Relaxed surfaces of RbS (P-62m)

Miller indices refer to the conventional cell with roughly a = 8.8 Å, c = 6.0 Å. A slab's termination, or an adsorbate's site, needn't be the most stable one. Unless it was free, the lattice is the bulk crystal's, which may come from another functional.

A (10-11) slab (36 Rb and 36 S atoms), relaxed in r2SCAN+rVV10 with the first 26 atoms held:
72
Lattice="10.6855 0 0 3.3477 16.118 0 0 0 30.0484" pbc="T T F"
Rb 11.485 7.122 12.666
Rb 7.816 15.181 12.666
Rb 7.657 1.739 13.33
Rb 3.988 9.798 13.33
S 9.766 4.446 13.396
S 6.097 12.505 13.396
Rb 1.107 1.989 14.106
Rb 8.123 10.049 14.106
S 4.428 2.016 14.189
S 11.445 10.075 14.189
Rb 3.704 5.18 15.024
S 6.097 7.641 14.968
Rb 10.72 13.239 15.024
S 13.114 15.7 14.968
S 10.962 4.991 15.081
S 7.293 13.05 15.081
S 5.615 2.556 15.86
Rb 7.816 5.044 15.942
S 12.631 10.615 15.86
Rb 4.147 13.103 15.942
S 0.277 0.126 16.653
Rb 10.72 7.998 16.718
S 7.293 8.185 16.653
Rb 7.052 16.057 16.718
Rb 7.816 0.587 17.382
Rb 4.147 8.646 17.382
Rb 3.34 13.643 8.117
S 2.801 10.678 8.714
Rb 4.396 0.478 8.787
S 6.533 2.952 8.764
Rb 11.239 8.268 8.762
Rb 4.887 8.264 9.209
S 1.149 0.294 9.356
Rb 8.462 0.566 9.418
S 8.145 8.66 9.441
S 9.8 14.213 10.147
S 2.651 6.118 10.245
Rb 10.984 3.597 10.32
S 4.017 11.442 10.294
Rb 7.395 11.675 10.363
S 7.664 3.395 10.517
S 2.167 0.963 11.099
Rb 4.474 3.594 11.158
S 9.266 9.124 11.186
Rb 11.495 11.567 11.151
Rb 7.397 6.44 11.847
S 3.895 6.706 11.882
S 10.963 14.712 11.873
Rb 3.708 14.486 12.068
Rb 7.375 11.251 17.959
Rb 10.995 3.284 18.201
S 2.411 6.097 18.179
S 9.439 13.948 18.341
Rb 4.379 3.629 18.849
Rb 11.658 11.584 18.839
S 7.737 3.568 18.858
S 4.3 11.718 18.953
S 2.433 1.109 19.474
Rb 7.143 6.701 19.7
S 9.574 9.14 19.7
S 3.677 6.646 19.812
Rb 3.484 14.852 19.799
S 10.602 14.535 20.038
S 8.836 4.077 20.606
S 5.5 12.148 20.656
Rb 7.385 14.901 20.721
Rb 11.282 6.334 20.87
Rb 6.783 1.722 21.322
S 3.406 1.766 21.256
S 10.951 9.524 21.282
Rb 3.521 9.613 21.308
Rb 8.835 11.774 21.363

A (11-20) slab (18 Rb and 18 S atoms), relaxed in r2SCAN+rVV10 with the first 12 atoms held:
36
Lattice="5.9809 0 0 0 15.3371 0 0 0 28.0681" pbc="T T F"
Rb 0 7.669 12.377
Rb 0 2.342 12.748
Rb 0 12.995 12.748
S 1.931 0 14.101
S 4.05 0 14.101
S 1.068 5.112 14.101
S 4.913 5.112 14.101
S 1.068 10.225 14.101
S 4.913 10.225 14.101
Rb 2.99 7.669 15.348
Rb 2.99 2.754 15.691
Rb 2.99 12.583 15.691
Rb 0 0 8.079
Rb 0 5.296 8.396
Rb 0 10.041 8.396
S 1.929 7.669 9.633
S 4.052 7.669 9.633
S 1.071 2.55 9.668
S 4.91 2.55 9.668
S 1.071 12.787 9.668
S 4.91 12.787 9.668
Rb 2.99 0 10.937
Rb 2.99 4.908 11.258
Rb 2.99 10.429 11.258
Rb 0 0 16.813
Rb 0 5.334 17.169
Rb 0 10.003 17.169
S 1.926 7.669 18.523
S 4.055 7.669 18.523
S 1.067 2.557 18.571
S 4.914 2.557 18.571
S 1.067 12.78 18.571
S 4.914 12.78 18.571
Rb 2.99 0 19.59
Rb 2.99 4.921 19.872
Rb 2.99 10.416 19.872

A (22-41) slab (30 Rb and 30 S atoms), relaxed in r2SCAN+rVV10 with the first 24 atoms held:
60
Lattice="14.8827 0 0 6.9801 13.1443 0 0 0 26.2735" pbc="T T F"
S 16.197 3.773 11.271
S 10.929 12.536 11.271
Rb 0.715 0.43 11.774
S 5.666 0.424 12.013
S 3.032 4.805 12.013
Rb 12.964 4.581 12.095
Rb 8.81 5.297 12.102
Rb 10.126 9.301 12.095
S 15.973 9.603 12.312
Rb 11.444 0.665 12.45
Rb 5.955 9.795 12.45
S 17.677 10.628 13.048
S 8.756 2.282 13.347
S 6.121 6.663 13.347
Rb 5.523 3.32 13.85
S 10.473 3.314 14.089
S 7.839 7.695 14.089
Rb 17.771 7.471 14.171
Rb 13.617 8.187 14.178
Rb 14.933 12.192 14.171
S 20.78 12.494 14.388
Rb 16.251 3.555 14.526
Rb 10.762 12.685 14.526
S 0.621 0.373 15.124
Rb 21.026 12.641 7.961
S 6.357 3.822 8.326
Rb 11.162 3.962 8.292
Rb 8.735 8 8.292
S 8.104 4.873 8.92
S 11.284 0.796 9.111
S 5.995 9.593 9.111
S 13.006 1.827 9.854
S 7.714 10.63 9.854
Rb 17.937 10.784 9.908
Rb 3.947 2.373 9.976
Rb 8.127 1.851 10.121
Rb 5.446 6.31 10.121
S 11.148 6.702 10.154
Rb 15.887 6.792 10.479
Rb 13.449 10.846 10.479
S 12.837 7.718 10.932
S 13.543 5.132 15.363
S 10.884 9.555 15.363
Rb 10.557 6.347 15.8
S 15.22 6.188 16.159
S 12.603 10.54 16.159
Rb 12.784 1.883 16.319
Rb 7.659 10.408 16.319
S 3.765 2.264 16.435
Rb 18.496 11.12 16.452
Rb 8.584 2.455 16.615
Rb 6.194 6.43 16.615
S 5.469 3.288 17.185
S 18.359 7.966 17.306
S 15.646 12.479 17.306
Rb 15.299 9.198 17.866
Rb 5.603 0.13 18.14
S 10.322 0.395 18.128
Rb 2.742 4.887 18.14
S 5.19 8.932 18.128

A (10-11) slab (18 Rb and 18 S atoms), relaxed in r2SCAN+rVV10 with the first 12 atoms held:
36
Lattice="8.8549 0 0 4.4274 9.7251 0 0 0 29.3841" pbc="T T F"
Rb 2.704 3.678 12.666
Rb 10.445 7.689 13.33
S 4.427 1.006 13.396
Rb 7.503 1.832 14.106
S 8.855 4.866 14.189
Rb 5.675 5.517 15.024
S 4.427 8.715 14.968
S 4.427 2.32 15.081
S 8.855 6.169 15.86
Rb 7.503 9.203 15.942
S 8.855 0.304 16.653
Rb 1.59 3.346 16.718
Rb 10.301 3.813 8.703
Rb 5.984 7.784 8.655
S 8.836 6.73 8.755
S 8.833 0.988 9.336
Rb 11.587 7.88 9.426
S 4.374 5.028 9.938
S 8.636 8.183 10.314
Rb 5.636 1.705 10.365
S 8.821 2.24 11.056
Rb 7.446 5.274 11.314
S 4.41 6.338 11.631
Rb 6.038 9.36 12.183
Rb 11.52 7.39 17.405
S 4.396 4.681 18.049
Rb 6.116 1.632 18.412
S 8.773 8.52 18.828
Rb 7.436 5.428 19.013
S 9.118 2.653 19.476
S 4.322 6 19.73
Rb 5.679 9.232 19.844
S 8.826 9.657 20.624
Rb 3.233 3.092 20.804
S 8.984 3.764 21.281
Rb 10.247 6.841 21.298

A (21-32) slab (30 Rb and 30 S atoms), relaxed in r2SCAN+rVV10 with the first 24 atoms held:
60
Lattice="10.6855 0 0 3.9902 18.2616 0 0 0 27.0936" pbc="T T F"
Rb 8.015 9.025 11.516
S 8.74 12.298 11.506
Rb 5.418 12.345 11.579
S 6.257 3.559 12.113
S 10.409 6.663 12.206
Rb 8.78 15.544 12.214
Rb 11.968 12.787 12.264
Rb 8.458 1.134 12.676
Rb 4.668 16.341 12.689
S 11.926 16.178 12.8
S 3.392 10.155 12.9
S 0.919 1.408 13.494
Rb 4.346 1.239 13.598
S 5.071 4.512 13.587
Rb 1.749 4.559 13.66
S 6.578 14.035 14.194
Rb 8.299 5.002 14.345
Rb 5.111 7.758 14.296
S 10.73 17.139 14.287
Rb 11.684 8.556 14.77
Rb 8.78 11.61 14.757
S 8.257 8.392 14.882
S 10.409 2.369 14.981
S 11.926 11.884 15.575
S 9.672 0.855 8.016
Rb 5.167 16.656 8.355
Rb 7.896 13.493 8.638
S 4.591 13.558 8.746
Rb 5.363 1.602 9.32
S 8.333 16.868 9.267
Rb 11.886 16.674 9.38
S 8.519 1.696 9.577
S 9.847 11.266 10.019
Rb 8.677 4.841 10.072
Rb 0.949 2.117 10.224
S 3.519 14.577 10.28
Rb 12.182 9.056 10.428
S 11.651 5.753 10.718
S 7.172 17.949 10.7
Rb 4.225 5.937 10.865
S 4.595 9.134 11.457
Rb 4.72 11.725 15.563
S 5.382 14.918 15.713
Rb 12.783 15.03 15.669
S 2.82 6.3 16.315
Rb 5.406 18.191 16.35
S 7.075 9.312 16.408
Rb 8.551 15.544 16.431
S 4.511 0.589 16.779
Rb 7.733 1.028 16.841
S 10.728 13.001 16.947
Rb 5.076 3.791 17.006
S 8.355 4.153 17.442
Rb 9.17 7.198 17.786
S 1.86 7.436 17.833
Rb 1 3.923 17.853
S 3.294 1.498 18.273
Rb 5.095 7.387 18.412
Rb 11.683 10.493 18.435
S 7.258 5.05 19.03

A (11-21) slab (18 Rb and 18 S atoms), relaxed in r2SCAN+rVV10 with the first 12 atoms held:
36
Lattice="10.6855 0 0 -0.3212 10.6807 0 0 0 26.0623" pbc="T T F"
S 4.428 4.564 11.509
Rb 2.227 2.295 12.533
S 5.615 5.786 12.769
Rb 8.936 5.846 12.831
Rb 5.575 9.108 12.831
Rb 9.687 9.983 13.141
S 9.766 2.723 13.283
S 2.429 9.844 13.283
Rb 6.339 2.578 13.417
Rb 2.386 6.414 13.417
S 3.946 0.395 14.554
S 0.277 3.956 14.554
S 0.985 1.015 8.088
Rb 9.157 9.437 8.717
Rb 5.387 2.205 9.224
Rb 2.042 5.451 9.224
S 2.207 2.274 9.271
S 9.664 6.275 9.581
S 5.982 9.848 9.581
Rb 6.43 6.626 9.842
Rb 9.771 2.804 9.98
Rb 2.509 9.851 9.98
S 7.541 0.407 10.805
S 0.18 7.549 10.805
S 7.792 8.029 14.972
Rb 5.626 5.798 16.258
S 8.956 9.229 16.274
Rb 9.277 1.845 16.427
Rb 1.565 9.328 16.427
S 6.164 2.522 16.59
S 2.335 6.237 16.59
Rb 2.992 3.083 16.818
Rb 9.669 6.051 17.071
Rb 5.758 9.847 17.071
S 7.319 3.711 17.927
S 3.489 7.428 17.927

A (10-12) slab (24 Rb and 24 S atoms), relaxed in r2SCAN+rVV10 with the first 24 atoms held:
48
Lattice="8.8549 0 0 0 16.462 0 0 0 28.1116" pbc="T T F"
S 4.427 6.339 11.665
Rb 3.075 9.309 11.654
Rb 1.59 0.694 11.803
S 0 3.644 11.79
S 4.427 12.192 12.602
Rb 6.018 15.143 12.588
Rb 7.503 6.528 12.738
S 0 9.497 12.727
S 4.427 1.576 13.522
Rb 2.704 4.346 13.589
Rb 1.247 12.577 13.589
S 4.427 7.116 13.655
Rb 7.503 2.164 14.44
S 0 15.657 14.451
Rb 6.018 10.011 14.589
S 4.427 12.962 14.576
S 0 5.047 15.388
Rb 1.59 7.998 15.374
S 4.427 2.353 15.513
Rb 3.075 15.845 15.524
S 0 10.894 16.308
Rb 5.675 5.432 16.375
Rb 7.132 13.663 16.375
S 0 16.433 16.441
Rb 1.695 0.524 7.98
S 4.493 15.832 8.062
S 0.171 13.932 8.892
Rb 7.256 0.045 9.105
S 0.031 2.915 9.786
Rb 1.5 5.84 9.949
Rb 3.142 13.607 9.879
S 4.228 0.261 9.988
Rb 7.463 11.522 10.505
Rb 5.697 3.289 10.818
S 0.081 8.685 10.754
S 0.076 14.398 10.974
S 4.633 8.446 17.066
Rb 1.557 2.942 17.228
Rb 3.061 11.252 17.269
S 8.767 5.605 17.433
S 4.412 14.276 18.034
Rb 5.951 0.647 18.059
S 8.806 11.694 18.289
Rb 7.678 8.596 18.394
S 4.613 9.139 19.082
Rb 1.428 14.521 19.098
Rb 5.835 12.04 19.953
S 4.483 15.07 20.01

A (11-22) slab (30 Rb and 30 S atoms), relaxed in r2SCAN+rVV10 with the first 24 atoms held:
60
Lattice="10.6855 0 0 0 15.3371 0 0 0 28.4826" pbc="T T F"
Rb 0.319 0 12.906
Rb 0.035 4.914 13.098
S 7.293 5.112 13.093
S 1.946 7.669 13.086
S 7.293 10.225 13.093
Rb 0.035 10.423 13.098
Rb 4.454 0 13.722
S 7.776 0 13.808
S 2.429 2.556 13.801
S 2.429 12.781 13.801
Rb 4.147 5.327 13.929
Rb 4.147 10.011 13.929
Rb 7.336 7.669 15.384
S 8.962 0 15.564
S 3.624 2.556 15.572
Rb 7.052 2.754 15.576
Rb 7.052 12.583 15.576
S 3.624 12.781 15.572
Rb 0.785 7.669 16.2
S 9.445 5.112 16.279
S 4.107 7.669 16.286
S 9.445 10.225 16.279
Rb 0.478 2.342 16.408
Rb 0.478 12.995 16.408
Rb 7.664 0 8.092
Rb 1.308 0 8.628
S 9.856 2.377 8.798
S 9.856 12.96 8.798
S 4.551 0 8.874
Rb 0.192 5.269 8.949
Rb 0.192 10.068 8.949
S 0.421 2.556 10.522
S 0.421 12.781 10.522
S 5.725 0 10.647
Rb 4.155 7.669 10.702
Rb 3.829 2.63 10.765
Rb 3.829 12.707 10.765
S 0.919 7.669 11.184
S 6.163 5.141 11.277
S 6.163 10.197 11.277
Rb 7.919 2.369 11.449
Rb 8.162 7.669 11.397
Rb 7.919 12.968 11.449
S 10.657 5.093 18.035
S 5.3 7.669 18.035
S 10.657 10.244 18.035
Rb 3.412 4.932 18.123
Rb 3.412 10.406 18.123
Rb 3.682 0 18.513
S 5.798 2.715 18.523
S 5.798 12.622 18.523
S 0.289 0 18.686
Rb 7.614 0 18.763
Rb 7.549 5.428 18.947
Rb 7.549 9.909 18.947
S 6.832 2.701 20.353
S 6.832 12.636 20.353
Rb 10.149 2.613 20.462
Rb 10.149 12.724 20.462
S 1.222 0 20.596

A (0001) slab (12 Rb and 12 S atoms), relaxed in r2SCAN+rVV10 with the first 9 atoms held:
24
Lattice="8.8549 0 0 -4.4274 7.6685 0 0 0 26.9993" pbc="T T F"
Rb 2.704 0 12
Rb -1.352 2.342 12
Rb 3.075 5.327 12
S 4.427 2.556 13.068
S 0 5.112 13.068
S 0 0 13.931
Rb 5.675 0 14.991
Rb 1.59 2.754 14.991
Rb -2.837 4.914 14.991
S 0 0 7.998
Rb 5.821 0 9.177
Rb 1.517 2.628 9.177
Rb -2.91 5.041 9.177
S 0 0 10.129
S 4.427 2.556 10.899
S 0 5.112 10.899
S 0 0 16.051
S 4.427 2.556 16.624
S 0 5.112 16.624
Rb 2.785 0 18.076
Rb -1.392 2.412 18.076
Rb 3.035 5.257 18.076
S 4.427 2.556 18.748
S 0 5.112 18.748

A (10-12) slab (24 Rb and 24 S atoms), relaxed in r2SCAN+rVV10 with the first 20 atoms held:
48
Lattice="8.8549 0 0 0 16.462 0 0 0 27.1942" pbc="T T F"
S 4.427 10.019 11.684
Rb 6.018 12.97 11.671
Rb 7.503 4.355 11.82
S 0 7.324 11.809
S 4.427 15.865 12.605
Rb 2.704 2.173 12.671
S 4.427 4.943 12.738
Rb 1.247 10.404 12.671
S 0 13.484 13.534
Rb 7.503 16.453 13.522
Rb 6.018 7.838 13.672
S 4.427 10.789 13.659
S 0 2.874 14.47
Rb 1.59 5.825 14.457
S 4.427 0.18 14.595
Rb 3.075 13.672 14.607
S 0 8.721 15.391
Rb 5.675 3.259 15.457
Rb 7.132 11.49 15.457
S 0 14.26 15.524
Rb 7.502 14.326 7.902
S 0.055 11.442 8.083
S 8.816 0.81 8.875
Rb 3.138 11.74 8.903
Rb 1.485 3.629 8.99
S 4.615 14.501 9.228
Rb 7.288 9.269 9.746
Rb 5.658 1.009 9.894
S 0.072 6.511 9.852
S 0.06 12.155 10.057
Rb 3.095 7.127 10.726
Rb 1.743 15.079 10.702
S 4.379 4.164 10.753
S 8.833 1.458 10.879
S 4.494 6.32 16.275
Rb 3.03 9.208 16.344
Rb 1.532 0.722 16.408
S 0.069 3.667 16.426
S 4.416 12.108 17.175
Rb 7.558 6.469 17.435
S 8.799 9.492 17.384
Rb 5.72 15.226 17.413
S 4.245 1.533 17.734
Rb 1.371 12.479 18.143
Rb 2.879 4.285 18.346
S 4.508 7.066 18.26
Rb 5.896 9.933 19.096
S 4.407 12.756 19.183

A (21-32) slab (30 Rb and 30 S atoms), relaxed in r2SCAN+rVV10 with the first 24 atoms held:
60
Lattice="10.6855 0 0 3.9902 18.2616 0 0 0 26.4082" pbc="T T F"
S 4.588 9.194 11.413
Rb 8.015 9.025 11.516
S 8.74 12.298 11.506
Rb 5.418 12.345 11.579
S 6.257 3.559 12.113
S 10.409 6.663 12.206
Rb 8.78 15.544 12.214
Rb 11.968 12.787 12.264
Rb 8.458 1.134 12.676
Rb 4.668 16.341 12.689
S 11.926 16.178 12.8
S 3.392 10.155 12.9
S 0.919 1.408 13.494
Rb 4.346 1.239 13.598
S 5.071 4.512 13.587
Rb 1.749 4.559 13.66
S 6.578 14.035 14.194
Rb 8.299 5.002 14.345
Rb 5.111 7.758 14.296
S 10.73 17.139 14.287
Rb 11.684 8.556 14.77
Rb 8.78 11.61 14.757
S 8.257 8.392 14.882
S 10.409 2.369 14.981
S 9.733 0.768 8.118
Rb 5.128 10.118 8.291
Rb 5.284 16.7 8.312
S 4.818 13.506 8.634
Rb 8.154 13.672 8.657
S 6.535 7.477 9.042
S 8.409 16.978 9.282
Rb 5.319 1.811 9.366
Rb 11.863 16.703 9.432
S 8.52 1.712 9.524
Rb 8.522 5.142 9.869
S 9.937 11.401 10.014
S 3.605 14.491 10.06
Rb 0.921 2.311 10.281
Rb 12.079 8.926 10.547
S 11.637 5.719 10.743
Rb 4.37 5.98 10.724
S 7.17 17.986 10.702
Rb 4.728 11.706 15.576
S 12.004 11.898 15.598
S 5.393 14.964 15.693
Rb 12.777 15.031 15.72
S 7.051 9.398 16.301
S 2.69 6.342 16.362
Rb 8.575 15.499 16.425
Rb 5.378 18.228 16.367
Rb 7.764 1.166 16.742
S 4.494 0.668 16.834
S 10.772 12.937 17.002
Rb 5.07 4.106 17.116
S 8.259 4.137 17.462
S 12.075 7.233 17.742
Rb 11.465 3.969 17.756
Rb 8.704 7.176 17.911
S 3.315 1.609 18.264
Rb 11.963 10.398 18.414
